Relaxed structures from a DFT study of gaseous ZnH(tBu); name: (tert-butyl)hydridozinc

They can include metastable forms and fragments. An ion may have rearranged or come apart. Learned potentials proposed many of the starting structures.

The neutral form of ZnH(tBu) (4 C, 10 H and 1 Zn atoms, singlet), relaxed in ωB97X-D3(BJ):
15
pbc="F F F"
Zn -0.505 -1.198 1.662
H -0.878 -2.076 2.879
C 1.08 0.907 0.499
C -0.033 -0.079 0.109
C -1.267 0.71 -0.356
C 0.461 -0.969 -1.042
H 1.998 0.39 0.826
H 1.356 1.544 -0.365
H 0.77 1.584 1.314
H -2.094 0.048 -0.665
H -1.654 1.381 0.43
H -1.017 1.345 -1.23
H 0.731 -0.353 -1.923
H 1.359 -1.548 -0.765
H -0.309 -1.687 -1.374

The cation of ZnH(tBu) (4 C, 10 H and 1 Zn atoms, charge +1, doublet), relaxed in ωB97X-D3(BJ):
15
pbc="F F F"
Zn -0.474 -1.149 1.59
H -0.832 -2.015 2.789
C 1.103 0.921 0.53
C 0.029 0.071 -0.099
C -1.311 0.714 -0.343
C 0.467 -1.007 -1.056
H 1.982 0.341 0.856
H 1.469 1.62 -0.251
H 0.734 1.55 1.355
H -2.097 -0.007 -0.618
H -1.651 1.345 0.494
H -1.197 1.393 -1.214
H 0.767 -0.507 -2.001
H 1.353 -1.563 -0.71
H -0.341 -1.707 -1.323

The anion of ZnH(tBu) (4 C, 10 H and 1 Zn atoms, charge -1, doublet), relaxed in ωB97X-D3(BJ):
15
pbc="F F F"
Zn -0.218 -1.224 1.845
H -1.409 -2.32 2.057
C 1.288 0.897 0.279
C 0.083 -0.037 0.185
C -1.187 0.796 -0.016
C 0.26 -0.97 -1.017
H 2.228 0.335 0.423
H 1.403 1.513 -0.644
H 1.2 1.59 1.134
H -2.085 0.16 -0.111
H -1.361 1.488 0.829
H -1.128 1.421 -0.939
H 0.362 -0.4 -1.97
H 1.165 -1.597 -0.919
H -0.601 -1.653 -1.137
